Relaxed surfaces of NiV2O6 (P-1)

Miller indices refer to the conventional cell with roughly a = 4.8 Å, b = 7.1 Å, c = 8.8 Å, alpha = 102.2°, beta = 90.2°, gamma = 94.1°. A slab's termination, or an adsorbate's site, needn't be the most stable one. Unless it was free, the lattice is the bulk crystal's, which may come from another functional.

A (100) slab with OH added as an adsorbate (1 H, 6 Ni, 37 O and 12 V atoms, net moment 13 μB), relaxed in r2SCAN+U with the first 15 atoms held:
56
Lattice="7.1429 0 0 -1.8484 8.596 0 0 0 25.6052" pbc="T T F"
O -0.474 8.317 5.841
O 0.197 3.34 5.891
O 0.609 5.964 6.232
V 0.745 4.349 6.964
V 0.232 7.563 7.024
O 2.23 3.442 7.688
O 2.876 0.57 7.805
O -0.999 7.256 8.212
O -0.405 4.357 8.278
O 1.826 6.547 8.275
O 0.478 1.587 8.638
V 2.165 1.93 8.557
Ni 4.974 8.492 9.233
Ni 6.145 2.777 9.258
Ni 5.682 5.667 9.293
O 4.056 6.803 9.742
V 2.383 6.513 9.802
O 5.334 1.067 9.878
O 4.675 4.026 9.856
O 2.841 2.105 10.134
O 2.145 4.903 10.52
O 1.562 7.842 10.646
O -0.075 3.308 10.882
O -1.129 8.388 10.876
O -0.306 5.927 10.968
V 3.642 3.882 11.215
V 4.35 0.822 11.278
V 0.485 4.481 11.853
V -0.154 7.561 11.872
O 4.457 2.453 12.145
O 4.203 5.041 12.207
O 5.348 0.016 12.266
O 1.993 3.448 12.491
O 2.628 0.532 12.561
O 1.333 6.233 12.931
O -0.522 4.308 13.23
V 1.825 1.91 13.349
O -1.153 7.29 13.254
O 0.168 1.562 13.527
Ni 5.619 2.653 13.842
Ni 5.173 5.563 13.823
Ni 4.5 8.456 13.93
V 2.027 6.348 14.505
O 3.706 6.729 14.452
O 2.479 2.134 14.824
O 5.088 1.055 14.885
O 4.62 4.001 14.871
O 1.932 4.813 15.309
O 1.324 7.669 15.324
V 3.379 3.856 16.073
V 3.995 0.585 16.194
O 3.781 2.301 16.983
O 2.241 0.835 17.136
O 3.761 4.896 17.191
O 3.042 8.449 17.255
H 2.392 0.791 18.093

A (100) slab (6 Ni, 36 O and 12 V atoms, net moment 12 μB), relaxed in r2SCAN+U with the first 15 atoms held:
54
Lattice="7.1429 0 0 -1.8484 8.596 0 0 0 25.6052" pbc="T T F"
O -0.474 8.317 5.841
O 0.197 3.34 5.891
O 0.609 5.964 6.232
V 0.745 4.349 6.964
V 0.232 7.563 7.024
O 2.23 3.442 7.688
O 2.876 0.57 7.805
O -0.999 7.256 8.212
O -0.405 4.357 8.278
O 1.826 6.547 8.275
O 0.478 1.587 8.638
V 2.165 1.93 8.557
Ni 4.974 8.492 9.233
Ni 6.145 2.777 9.258
Ni 5.682 5.667 9.293
O 4.058 6.803 9.74
V 2.385 6.514 9.801
O 5.33 1.068 9.871
O 4.675 4.028 9.858
O 2.835 2.105 10.136
O 2.145 4.91 10.53
O 1.555 7.838 10.636
O -0.073 3.312 10.888
O -1.134 8.379 10.879
O -0.295 5.926 10.973
V 3.645 3.888 11.222
V 4.341 0.82 11.268
V 0.49 4.483 11.86
V -0.158 7.555 11.875
O 4.453 2.45 12.14
O 4.209 5.047 12.21
O 3.483 8.595 12.25
O 2.631 0.521 12.541
O 2.002 3.468 12.499
O 1.327 6.262 12.99
O -0.524 4.326 13.236
V 1.798 1.898 13.301
O -1.161 7.268 13.253
O 0.137 1.556 13.399
Ni 5.635 2.676 13.815
Ni 5.146 5.549 13.852
Ni 4.512 8.443 13.888
O 3.69 6.741 14.48
V 2.007 6.387 14.567
O 2.363 2.058 14.812
O 5.17 1.071 14.858
O 4.581 3.962 14.869
O 1.928 4.85 15.349
O 1.316 7.746 15.4
V 4.078 0.648 16.144
V 3.357 3.807 16.104
O 3.601 2.202 16.905
O 3.772 4.808 17.24
O 3.104 8.533 17.238

A (100) slab with O added as an adsorbate (6 Ni, 37 O and 12 V atoms, net moment 14 μB), relaxed in r2SCAN+U with the first 15 atoms held:
55
Lattice="7.1429 0 0 -1.8484 8.596 0 0 0 25.6052" pbc="T T F"
O -0.474 8.317 5.841
O 0.197 3.34 5.891
O 0.609 5.964 6.232
V 0.745 4.349 6.964
V 0.232 7.563 7.024
O 2.23 3.442 7.688
O 2.876 0.57 7.805
O -0.999 7.256 8.212
O -0.405 4.357 8.278
O 1.826 6.547 8.275
O 0.478 1.587 8.638
V 2.165 1.93 8.557
Ni 4.974 8.492 9.233
Ni 6.145 2.777 9.258
Ni 5.682 5.667 9.293
O 4.054 6.802 9.74
V 2.382 6.509 9.803
O 5.332 1.069 9.875
O 4.679 4.026 9.859
O 2.839 2.11 10.135
O 2.144 4.9 10.532
O 1.561 7.839 10.639
O -0.061 3.304 10.892
O -1.137 8.376 10.867
O -0.304 5.922 10.972
V 3.647 3.889 11.221
V 4.341 0.829 11.271
V 0.499 4.477 11.865
V -0.162 7.553 11.863
O 4.459 2.459 12.144
O 4.207 5.062 12.195
O 5.329 0.022 12.267
O 2.613 0.546 12.516
O 2.005 3.462 12.545
O 1.331 6.244 12.946
O -0.523 4.331 13.233
V 1.804 1.887 13.342
O -1.159 7.317 13.252
O 0.136 1.577 13.47
Ni 5.617 2.691 13.839
Ni 5.164 5.595 13.812
Ni 4.48 8.49 13.931
V 2.015 6.423 14.518
O 3.7 6.771 14.452
O 2.424 1.946 14.849
O 4.577 4.034 14.823
O 5.123 1.105 14.938
O 1.327 7.798 15.228
O 1.935 4.925 15.424
V 3.443 4.076 16.142
V 3.896 0.879 16.193
O 2.252 0.129 17.007
O 3.661 2.49 16.95
O 3.988 5.133 17.168
O 4.609 0.043 17.364

A (100) slab with O added as an adsorbate (6 Ni, 37 O and 12 V atoms, net moment 12 μB), relaxed in r2SCAN+U with the first 15 atoms held:
55
Lattice="7.1429 0 0 -1.8484 8.596 0 0 0 25.6052" pbc="T T F"
O -0.474 8.317 5.841
O 0.197 3.34 5.891
O 0.609 5.964 6.232
V 0.745 4.349 6.964
V 0.232 7.563 7.024
O 2.23 3.442 7.688
O 2.876 0.57 7.805
O -0.999 7.256 8.212
O -0.405 4.357 8.278
O 1.826 6.547 8.275
O 0.478 1.587 8.638
V 2.165 1.93 8.557
Ni 4.974 8.492 9.233
Ni 6.145 2.777 9.258
Ni 5.682 5.667 9.293
O 4.057 6.803 9.742
V 2.385 6.512 9.802
O 5.333 1.067 9.875
O 4.679 4.027 9.86
O 2.841 2.106 10.133
O 2.152 4.903 10.522
O 1.56 7.84 10.648
O -0.07 3.304 10.879
O -1.134 8.404 10.879
O -0.294 5.932 10.972
V 3.65 3.88 11.222
V 4.357 0.82 11.283
V 0.497 4.474 11.848
V -0.153 7.573 11.859
O 4.468 2.45 12.146
O 4.211 5.04 12.214
O 5.361 0.001 12.252
O 2.004 3.446 12.492
O 2.645 0.523 12.569
O 1.375 6.206 12.932
O -0.507 4.314 13.229
O -1.137 7.281 13.251
V 1.844 1.909 13.365
O 0.19 1.56 13.493
Ni 5.645 2.66 13.844
Ni 5.182 5.56 13.832
Ni 4.508 8.458 13.921
V 2.04 6.309 14.501
O 3.703 6.723 14.46
O 5.141 1.062 14.856
O 2.448 2.151 14.859
O 4.628 3.999 14.877
O 1.265 7.795 15.206
O 1.92 4.827 15.291
V 3.424 3.828 16.116
V 4.147 0.719 16.308
O 0.783 8.191 16.474
O 3.799 2.331 17.008
O 3.722 4.943 17.182
O 5.165 0.029 17.284

A (100) slab with O added as an adsorbate (6 Ni, 37 O and 12 V atoms, net moment 12 μB), relaxed in r2SCAN+U with the first 15 atoms held:
55
Lattice="7.1429 0 0 -1.8484 8.596 0 0 0 25.6052" pbc="T T F"
O -0.474 8.317 5.841
O 0.197 3.34 5.891
O 0.609 5.964 6.232
V 0.745 4.349 6.964
V 0.232 7.563 7.024
O 2.23 3.442 7.688
O 2.876 0.57 7.805
O -0.999 7.256 8.212
O -0.405 4.357 8.278
O 1.826 6.547 8.275
O 0.478 1.587 8.638
V 2.165 1.93 8.557
Ni 4.974 8.492 9.233
Ni 6.145 2.777 9.258
Ni 5.682 5.667 9.293
O 4.054 6.803 9.743
V 2.382 6.513 9.803
O 5.333 1.068 9.873
O 4.674 4.026 9.853
O 2.841 2.105 10.134
O 2.144 4.903 10.523
O 1.559 7.847 10.642
O -0.076 3.308 10.88
O -1.123 8.389 10.875
O -0.311 5.925 10.966
V 3.643 3.875 11.214
V 4.353 0.821 11.277
V 0.484 4.48 11.851
V -0.151 7.561 11.875
O 4.463 2.45 12.144
O 4.203 5.033 12.208
O 5.355 0.005 12.251
O 1.994 3.436 12.49
O 2.636 0.529 12.582
O 1.326 6.241 12.902
O -0.521 4.308 13.231
O -1.153 7.281 13.251
V 1.833 1.909 13.371
O 0.182 1.56 13.5
Ni 5.628 2.654 13.842
Ni 5.172 5.554 13.824
Ni 4.507 8.45 13.915
O 3.694 6.714 14.43
V 2.021 6.324 14.477
O 5.113 1.056 14.839
O 2.437 2.158 14.877
O 4.612 3.997 14.889
O 1.912 4.775 15.225
O 1.306 7.609 15.355
V 3.311 3.772 16.002
V 4.133 0.41 16.19
O 3.812 2.175 17.038
O 3.288 8.247 17.127
O 3.602 4.74 17.207
O 2.831 1.173 17.263

A (100) slab with O added as an adsorbate (6 Ni, 37 O and 12 V atoms, net moment 14 μB), relaxed in r2SCAN+U with the first 15 atoms held:
55
Lattice="7.1429 0 0 -1.8484 8.596 0 0 0 25.6052" pbc="T T F"
O -0.474 8.317 5.841
O 0.197 3.34 5.891
O 0.609 5.964 6.232
V 0.745 4.349 6.964
V 0.232 7.563 7.024
O 2.23 3.442 7.688
O 2.876 0.57 7.805
O -0.999 7.256 8.212
O -0.405 4.357 8.278
O 1.826 6.547 8.275
O 0.478 1.587 8.638
V 2.165 1.93 8.557
Ni 4.974 8.492 9.233
Ni 6.145 2.777 9.258
Ni 5.682 5.667 9.293
O 4.055 6.803 9.741
V 2.383 6.512 9.802
O 5.334 1.067 9.879
O 4.676 4.026 9.853
O 2.839 2.106 10.135
O 2.143 4.903 10.523
O 1.561 7.84 10.645
O -0.07 3.309 10.885
O -1.133 8.383 10.874
O -0.31 5.925 10.969
V 3.643 3.885 11.213
V 4.346 0.824 11.276
V 0.484 4.483 11.86
V -0.16 7.555 11.871
O 4.455 2.456 12.142
O 4.203 5.05 12.197
O 5.337 0.02 12.273
O 2.619 0.538 12.546
O 1.996 3.454 12.511
O 1.323 6.235 12.94
O -0.528 4.315 13.231
V 1.81 1.903 13.337
O -1.16 7.297 13.253
O 0.156 1.566 13.493
Ni 5.61 2.665 13.843
Ni 5.158 5.572 13.82
Ni 4.495 8.466 13.935
V 2.013 6.382 14.517
O 3.695 6.747 14.452
O 2.449 2.073 14.836
O 4.582 4.008 14.833
O 5.124 1.078 14.918
O 1.317 7.723 15.291
O 1.925 4.864 15.369
V 3.401 3.952 16.109
V 3.951 0.676 16.183
O 2.118 1.031 16.87
O 3.731 2.385 16.981
O 3.889 5.007 17.164
O 2.872 8.513 17.319

A (100) slab with O added as an adsorbate (6 Ni, 37 O and 12 V atoms, net moment 14 μB), relaxed in r2SCAN+U with the first 15 atoms held:
55
Lattice="7.1429 0 0 -1.8484 8.596 0 0 0 25.6052" pbc="T T F"
O -0.474 8.317 5.841
O 0.197 3.34 5.891
O 0.609 5.964 6.232
V 0.745 4.349 6.964
V 0.232 7.563 7.024
O 2.23 3.442 7.688
O 2.876 0.57 7.805
O -0.999 7.256 8.212
O -0.405 4.357 8.278
O 1.826 6.547 8.275
O 0.478 1.587 8.638
V 2.165 1.93 8.557
Ni 4.974 8.492 9.233
Ni 6.145 2.777 9.258
Ni 5.682 5.667 9.293
O 4.054 6.803 9.741
V 2.382 6.511 9.803
O 5.336 1.067 9.881
O 4.678 4.026 9.853
O 2.838 2.108 10.135
O 2.143 4.902 10.527
O 1.56 7.839 10.644
O -0.065 3.312 10.887
O -1.136 8.378 10.872
O -0.314 5.924 10.97
V 3.645 3.885 11.212
V 4.343 0.825 11.275
V 0.485 4.487 11.864
V -0.165 7.55 11.87
O 4.454 2.456 12.142
O 4.203 5.053 12.194
O 5.326 0.019 12.278
O 2.609 0.544 12.532
O 1.997 3.454 12.526
O 1.32 6.232 12.943
O -0.531 4.319 13.231
V 1.787 1.894 13.321
O -1.163 7.306 13.255
O 0.133 1.568 13.456
Ni 5.602 2.676 13.846
Ni 5.155 5.58 13.818
Ni 4.482 8.477 13.945
V 2.013 6.404 14.521
O 3.697 6.755 14.451
O 2.401 2.021 14.844
O 4.575 4.019 14.826
O 5.139 1.098 14.947
O 1.339 7.771 15.257
O 1.933 4.907 15.412
V 3.436 4.032 16.149
V 3.924 0.819 16.209
O 1.931 0.594 16.488
O 3.669 2.462 16.961
O 3.967 5.095 17.176
O 4.613 0.013 17.367

A (100) slab with O2H added as an adsorbate (1 H, 6 Ni, 38 O and 12 V atoms, net moment 13 μB), relaxed in r2SCAN+U with the first 15 atoms held:
57
Lattice="7.1429 0 0 -1.8484 8.596 0 0 0 25.6052" pbc="T T F"
O -0.474 8.317 5.841
O 0.197 3.34 5.891
O 0.609 5.964 6.232
V 0.745 4.349 6.964
V 0.232 7.563 7.024
O 2.23 3.442 7.688
O 2.876 0.57 7.805
O -0.999 7.256 8.212
O -0.405 4.357 8.278
O 1.826 6.547 8.275
O 0.478 1.587 8.638
V 2.165 1.93 8.557
Ni 4.974 8.492 9.233
Ni 6.145 2.777 9.258
Ni 5.682 5.667 9.293
O 4.056 6.802 9.739
V 2.384 6.511 9.802
O 5.334 1.068 9.882
O 4.679 4.026 9.859
O 2.84 2.109 10.134
O 2.145 4.902 10.53
O 1.564 7.838 10.641
O -0.062 3.306 10.89
O -1.139 8.376 10.868
O -0.3 5.924 10.971
V 3.647 3.891 11.221
V 4.341 0.828 11.276
V 0.498 4.479 11.863
V -0.161 7.554 11.863
O 4.455 2.46 12.147
O 4.208 5.063 12.196
O 5.325 0.025 12.281
O 2.612 0.543 12.509
O 2.005 3.469 12.534
O 1.333 6.245 12.96
O -0.522 4.329 13.231
V 1.798 1.89 13.323
O -1.156 7.318 13.256
O 0.13 1.577 13.472
Ni 5.612 2.688 13.84
Ni 5.166 5.593 13.811
Ni 4.487 8.489 13.94
V 2.024 6.42 14.531
O 3.711 6.773 14.466
O 2.432 1.953 14.815
O 4.598 4.034 14.835
O 5.116 1.11 14.959
O 1.339 7.775 15.273
O 1.955 4.917 15.435
V 3.882 0.823 16.176
V 3.459 4.058 16.152
O 1.774 0.478 16.896
O 3.63 2.473 16.933
O 4.005 5.104 17.203
O 4.621 0.064 17.346
O 1.647 0.061 18.144
H -1.166 8.505 18.244

A (100) slab with O2H added as an adsorbate (1 H, 6 Ni, 38 O and 12 V atoms, net moment 11 μB), relaxed in r2SCAN+U with the first 15 atoms held:
57
Lattice="7.1429 0 0 -1.8484 8.596 0 0 0 25.6052" pbc="T T F"
O -0.474 8.317 5.841
O 0.197 3.34 5.891
O 0.609 5.964 6.232
V 0.745 4.349 6.964
V 0.232 7.563 7.024
O 2.23 3.442 7.688
O 2.876 0.57 7.805
O -0.999 7.256 8.212
O -0.405 4.357 8.278
O 1.826 6.547 8.275
O 0.478 1.587 8.638
V 2.165 1.93 8.557
Ni 4.974 8.492 9.233
Ni 6.145 2.777 9.258
Ni 5.682 5.667 9.293
O 4.056 6.802 9.739
V 2.384 6.51 9.802
O 5.333 1.068 9.877
O 4.679 4.027 9.859
O 2.838 2.109 10.134
O 2.145 4.902 10.532
O 1.562 7.837 10.639
O -0.061 3.305 10.89
O -1.138 8.376 10.867
O -0.296 5.924 10.972
V 3.647 3.89 11.221
V 4.34 0.826 11.272
V 0.501 4.477 11.864
V -0.16 7.554 11.863
O 4.455 2.458 12.141
O 4.208 5.061 12.198
O 5.325 0.017 12.271
O 2.614 0.541 12.514
O 2.006 3.467 12.539
O 1.334 6.25 12.973
O -0.522 4.331 13.231
V 1.793 1.886 13.326
O -1.158 7.311 13.252
O 0.122 1.576 13.452
Ni 5.611 2.69 13.825
Ni 5.163 5.591 13.817
Ni 4.493 8.484 13.927
V 2.022 6.413 14.544
O 3.709 6.772 14.474
O 2.398 1.94 14.831
O 4.592 4.024 14.831
O 5.092 1.105 14.909
O 1.331 7.76 15.312
O 1.955 4.901 15.425
V 3.45 4.022 16.145
V 3.907 0.785 16.159
O 0.828 0.034 16.642
O 3.644 2.43 16.915
O 3.986 5.063 17.203
H 0.107 0.033 17.312
O 4.755 0.064 17.288
O 1.889 0.495 17.281

A (100) slab with O2H added as an adsorbate (1 H, 6 Ni, 38 O and 12 V atoms, net moment 11 μB), relaxed in r2SCAN+U with the first 15 atoms held:
57
Lattice="7.1429 0 0 -1.8484 8.596 0 0 0 25.6052" pbc="T T F"
O -0.474 8.317 5.841
O 0.197 3.34 5.891
O 0.609 5.964 6.232
V 0.745 4.349 6.964
V 0.232 7.563 7.024
O 2.23 3.442 7.688
O 2.876 0.57 7.805
O -0.999 7.256 8.212
O -0.405 4.357 8.278
O 1.826 6.547 8.275
O 0.478 1.587 8.638
V 2.165 1.93 8.557
Ni 4.974 8.492 9.233
Ni 6.145 2.777 9.258
Ni 5.682 5.667 9.293
O 4.056 6.802 9.739
V 2.384 6.511 9.801
O 5.334 1.068 9.879
O 4.679 4.027 9.86
O 2.838 2.109 10.134
O 2.145 4.903 10.532
O 1.562 7.838 10.638
O -0.061 3.306 10.89
O -1.138 8.377 10.868
O -0.297 5.924 10.972
V 3.647 3.891 11.222
V 4.341 0.826 11.273
V 0.5 4.478 11.863
V -0.16 7.554 11.863
O 4.456 2.459 12.141
O 4.208 5.061 12.199
O 5.325 0.018 12.274
O 2.614 0.54 12.514
O 2.006 3.467 12.536
O 1.336 6.249 12.969
O -0.522 4.331 13.23
V 1.791 1.886 13.323
O -1.157 7.311 13.252
O 0.121 1.576 13.451
Ni 5.61 2.692 13.825
Ni 5.164 5.591 13.818
Ni 4.495 8.484 13.929
V 2.023 6.413 14.54
O 3.71 6.773 14.474
O 2.398 1.945 14.825
O 4.593 4.025 14.833
O 5.09 1.107 14.912
O 1.331 7.761 15.304
O 1.954 4.902 15.421
V 3.448 4.021 16.146
V 3.903 0.783 16.157
O 0.777 0.098 16.59
O 3.639 2.427 16.913
H 0.043 0.098 17.245
O 3.981 5.059 17.206
O 4.752 0.061 17.284
O 1.844 0.503 17.256

A (100) slab with OH added as an adsorbate (1 H, 6 Ni, 37 O and 12 V atoms, net moment 13 μB), relaxed in r2SCAN+U with the first 15 atoms held:
56
Lattice="7.1429 0 0 -1.8484 8.596 0 0 0 25.6052" pbc="T T F"
O -0.474 8.317 5.841
O 0.197 3.34 5.891
O 0.609 5.964 6.232
V 0.745 4.349 6.964
V 0.232 7.563 7.024
O 2.23 3.442 7.688
O 2.876 0.57 7.805
O -0.999 7.256 8.212
O -0.405 4.357 8.278
O 1.826 6.547 8.275
O 0.478 1.587 8.638
V 2.165 1.93 8.557
Ni 4.974 8.492 9.233
Ni 6.145 2.777 9.258
Ni 5.682 5.667 9.293
O 4.059 6.804 9.743
V 2.385 6.516 9.803
O 5.336 1.071 9.873
O 4.678 4.026 9.856
O 2.832 2.104 10.136
O 2.143 4.914 10.543
O 1.557 7.842 10.642
O -0.076 3.306 10.89
O -1.119 8.392 10.877
O -0.281 5.933 10.969
V 3.665 3.87 11.23
V 4.361 0.833 11.281
V 0.506 4.481 11.833
V -0.141 7.565 11.862
O 4.458 2.448 12.137
O 4.215 5.052 12.203
O 3.496 8.569 12.238
O 2.006 3.461 12.497
O 2.658 0.515 12.573
O 1.363 6.288 13.014
O -0.488 4.369 13.234
O -1.146 7.262 13.243
O 0.167 1.518 13.332
V 1.817 1.896 13.305
Ni 5.148 5.552 13.826
Ni 4.522 8.424 13.862
Ni 5.87 2.72 14.068
O 3.701 6.728 14.501
V 2.018 6.388 14.581
O 5.175 1.033 14.841
O 2.278 2.116 14.858
O 4.555 3.993 14.868
O 1.877 4.83 15.364
O 1.329 7.738 15.426
H 0.46 3.824 15.529
O -0.201 3.094 15.689
V 3.359 3.776 16.109
V 4.136 0.614 16.161
O 3.666 2.181 16.897
O 3.181 8.499 17.239
O 3.716 4.79 17.256

A (100) slab with OH added as an adsorbate (1 H, 6 Ni, 37 O and 12 V atoms, net moment 11 μB), relaxed in r2SCAN+U with the first 15 atoms held:
56
Lattice="7.1429 0 0 -1.8484 8.596 0 0 0 25.6052" pbc="T T F"
O -0.474 8.317 5.841
O 0.197 3.34 5.891
O 0.609 5.964 6.232
V 0.745 4.349 6.964
V 0.232 7.563 7.024
O 2.23 3.442 7.688
O 2.876 0.57 7.805
O -0.999 7.256 8.212
O -0.405 4.357 8.278
O 1.826 6.547 8.275
O 0.478 1.587 8.638
V 2.165 1.93 8.557
Ni 4.974 8.492 9.233
Ni 6.145 2.777 9.258
Ni 5.682 5.667 9.293
O 4.058 6.804 9.741
V 2.383 6.517 9.803
O 5.334 1.071 9.869
O 4.677 4.026 9.859
O 2.835 2.104 10.137
O 2.147 4.913 10.539
O 1.552 7.845 10.635
O -0.075 3.313 10.884
O -1.12 8.389 10.877
O -0.284 5.934 10.965
V 3.661 3.868 11.231
V 4.355 0.831 11.277
V 0.502 4.487 11.835
V -0.142 7.565 11.868
O 4.476 2.448 12.147
O 4.205 5.048 12.206
O 3.489 8.555 12.22
O 2.003 3.456 12.49
O 2.654 0.516 12.578
O 1.349 6.279 12.993
O -0.505 4.363 13.226
O -1.15 7.258 13.244
O 0.143 1.514 13.283
V 1.788 1.895 13.298
Ni 5.141 5.547 13.832
Ni 4.512 8.418 13.848
Ni 5.788 2.698 13.976
O 3.692 6.719 14.49
V 2.011 6.368 14.566
O 5.119 1.011 14.778
O 2.216 2.131 14.859
O 4.548 3.97 14.861
O 1.873 4.81 15.322
O 1.315 7.703 15.435
H 0.309 3.823 15.49
O -0.304 3.062 15.636
V 4.142 0.57 16.136
V 3.321 3.721 16.08
O 3.643 2.125 16.864
O 3.239 8.479 17.187
O 3.643 4.712 17.253

A (100) slab with OH added as an adsorbate (1 H, 6 Ni, 37 O and 12 V atoms, net moment 11 μB), relaxed in r2SCAN+U with the first 15 atoms held:
56
Lattice="7.1429 0 0 -1.8484 8.596 0 0 0 25.6052" pbc="T T F"
O -0.474 8.317 5.841
O 0.197 3.34 5.891
O 0.609 5.964 6.232
V 0.745 4.349 6.964
V 0.232 7.563 7.024
O 2.23 3.442 7.688
O 2.876 0.57 7.805
O -0.999 7.256 8.212
O -0.405 4.357 8.278
O 1.826 6.547 8.275
O 0.478 1.587 8.638
V 2.165 1.93 8.557
Ni 4.974 8.492 9.233
Ni 6.145 2.777 9.258
Ni 5.682 5.667 9.293
O 4.058 6.805 9.741
V 2.384 6.518 9.803
O 5.335 1.071 9.871
O 4.678 4.026 9.862
O 2.835 2.104 10.136
O 2.151 4.916 10.543
O 1.552 7.845 10.637
O -0.07 3.311 10.882
O -1.12 8.39 10.878
O -0.281 5.935 10.966
V 3.664 3.87 11.235
V 4.356 0.832 11.278
V 0.506 4.485 11.833
V -0.141 7.565 11.866
O 4.48 2.449 12.15
O 4.211 5.051 12.208
O 3.487 8.553 12.22
O 2.005 3.456 12.492
O 2.656 0.521 12.579
O 1.354 6.284 13.004
O -0.5 4.363 13.221
O -1.147 7.259 13.244
O 0.14 1.505 13.261
V 1.781 1.893 13.297
Ni 5.146 5.546 13.837
Ni 4.513 8.416 13.848
Ni 5.791 2.693 13.969
O 3.698 6.721 14.496
V 2.014 6.375 14.575
O 5.122 1.011 14.78
O 2.179 2.127 14.868
O 4.546 3.966 14.859
O 1.881 4.819 15.34
O 1.315 7.71 15.44
H 0.352 3.79 15.513
O -0.228 2.997 15.622
V 4.141 0.576 16.139
V 3.332 3.739 16.087
O 3.638 2.134 16.857
O 3.233 8.489 17.197
O 3.68 4.729 17.255

A (100) slab with OH added as an adsorbate (1 H, 6 Ni, 37 O and 12 V atoms, net moment 13 μB), relaxed in r2SCAN+U with the first 15 atoms held:
56
Lattice="7.1429 0 0 -1.8484 8.596 0 0 0 25.6052" pbc="T T F"
O -0.474 8.317 5.841
O 0.197 3.34 5.891
O 0.609 5.964 6.232
V 0.745 4.349 6.964
V 0.232 7.563 7.024
O 2.23 3.442 7.688
O 2.876 0.57 7.805
O -0.999 7.256 8.212
O -0.405 4.357 8.278
O 1.826 6.547 8.275
O 0.478 1.587 8.638
V 2.165 1.93 8.557
Ni 4.974 8.492 9.233
Ni 6.145 2.777 9.258
Ni 5.682 5.667 9.293
O 4.059 6.805 9.743
V 2.385 6.517 9.803
O 5.338 1.07 9.873
O 4.677 4.027 9.853
O 2.829 2.102 10.134
O 2.144 4.916 10.544
O 1.557 7.841 10.645
O -0.079 3.307 10.893
O -1.117 8.394 10.879
O -0.282 5.932 10.973
V 3.667 3.87 11.231
V 4.361 0.836 11.283
V 0.504 4.484 11.835
V -0.138 7.567 11.864
O 4.457 2.449 12.129
O 4.216 5.052 12.204
O 3.493 8.569 12.239
O 2.008 3.46 12.492
O 2.66 0.516 12.584
O 1.365 6.288 13.018
O -0.477 4.365 13.244
O -1.142 7.257 13.242
O 0.165 1.518 13.315
V 1.812 1.9 13.302
Ni 5.151 5.542 13.83
Ni 4.527 8.421 13.859
Ni 5.911 2.721 14.118
O 3.71 6.724 14.5
V 2.027 6.386 14.583
O 5.193 1.031 14.851
O 2.239 2.138 14.865
O 4.559 3.973 14.868
O 1.892 4.831 15.367
O 1.346 7.737 15.438
H 0.515 3.803 15.559
O -0.11 3.037 15.696
V 3.36 3.756 16.104
V 4.162 0.594 16.173
O 3.658 2.154 16.887
O 3.722 4.753 17.263
O 3.211 8.494 17.259

A (100) slab with OH added as an adsorbate (1 H, 6 Ni, 37 O and 12 V atoms, net moment 11 μB), relaxed in r2SCAN+U with the first 15 atoms held:
56
Lattice="7.1429 0 0 -1.8484 8.596 0 0 0 25.6052" pbc="T T F"
O -0.474 8.317 5.841
O 0.197 3.34 5.891
O 0.609 5.964 6.232
V 0.745 4.349 6.964
V 0.232 7.563 7.024
O 2.23 3.442 7.688
O 2.876 0.57 7.805
O -0.999 7.256 8.212
O -0.405 4.357 8.278
O 1.826 6.547 8.275
O 0.478 1.587 8.638
V 2.165 1.93 8.557
Ni 4.974 8.492 9.233
Ni 6.145 2.777 9.258
Ni 5.682 5.667 9.293
O 4.059 6.804 9.741
V 2.385 6.516 9.803
O 5.335 1.071 9.872
O 4.678 4.026 9.86
O 2.834 2.106 10.137
O 2.146 4.913 10.541
O 1.556 7.842 10.637
O -0.074 3.31 10.886
O -1.121 8.393 10.875
O -0.284 5.934 10.967
V 3.662 3.869 11.231
V 4.358 0.831 11.28
V 0.504 4.484 11.836
V -0.144 7.565 11.863
O 4.476 2.449 12.147
O 4.207 5.052 12.203
O 3.492 8.561 12.228
O 2.004 3.46 12.495
O 2.654 0.516 12.565
O 1.353 6.279 13.004
O -0.503 4.367 13.226
O -1.151 7.266 13.242
O 0.147 1.521 13.309
V 1.797 1.893 13.297
Ni 5.141 5.558 13.826
Ni 4.513 8.428 13.86
Ni 5.79 2.707 13.987
O 3.691 6.73 14.496
V 2.009 6.381 14.576
O 5.123 1.023 14.797
O 2.262 2.103 14.847
O 4.547 3.983 14.846
O 1.878 4.821 15.352
O 1.309 7.722 15.423
H 0.292 3.848 15.5
O -0.344 3.108 15.657
V 4.112 0.61 16.136
V 3.339 3.766 16.095
O 3.637 2.172 16.883
O 3.707 4.767 17.245
O 3.18 8.506 17.204

A (100) slab with O added as an adsorbate (6 Ni, 37 O and 12 V atoms, net moment 12 μB), relaxed in r2SCAN+U with the first 15 atoms held:
55
Lattice="7.1429 0 0 -1.8484 8.596 0 0 0 25.6052" pbc="T T F"
O -0.474 8.317 5.841
O 0.197 3.34 5.891
O 0.609 5.964 6.232
V 0.745 4.349 6.964
V 0.232 7.563 7.024
O 2.23 3.442 7.688
O 2.876 0.57 7.805
O -0.999 7.256 8.212
O -0.405 4.357 8.278
O 1.826 6.547 8.275
O 0.478 1.587 8.638
V 2.165 1.93 8.557
Ni 4.974 8.492 9.233
Ni 6.145 2.777 9.258
Ni 5.682 5.667 9.293
O 4.055 6.805 9.736
V 2.381 6.518 9.804
O 5.327 1.073 9.862
O 4.681 4.025 9.869
O 2.845 2.104 10.141
O 2.154 4.913 10.53
O 1.537 7.847 10.625
O -0.05 3.313 10.861
O -1.134 8.377 10.881
O -0.297 5.93 10.958
V 3.656 3.877 11.235
V 4.342 0.827 11.264
V 0.489 4.486 11.84
V -0.155 7.553 11.875
O 4.511 2.451 12.172
O 4.196 5.064 12.198
O 3.477 8.53 12.182
O 1.998 3.453 12.494
O 2.628 0.528 12.565
O 1.306 6.251 12.966
O -0.564 4.322 13.185
O 0.074 1.524 13.261
V 1.741 1.892 13.289
O -1.164 7.257 13.252
Ni 5.132 5.533 13.844
Ni 4.476 8.414 13.827
Ni 5.701 2.67 13.908
O 3.668 6.715 14.466
O 5.005 1.007 14.641
V 1.985 6.352 14.55
O 2.173 2.088 14.842
O 4.461 3.928 14.768
O 1.883 4.826 15.3
O -0.511 2.895 15.359
O 1.282 7.68 15.438
V 3.276 3.704 16.039
V 4.113 0.558 16.072
O 3.636 2.105 16.815
O 3.289 8.498 17.068
O 3.669 4.693 17.193
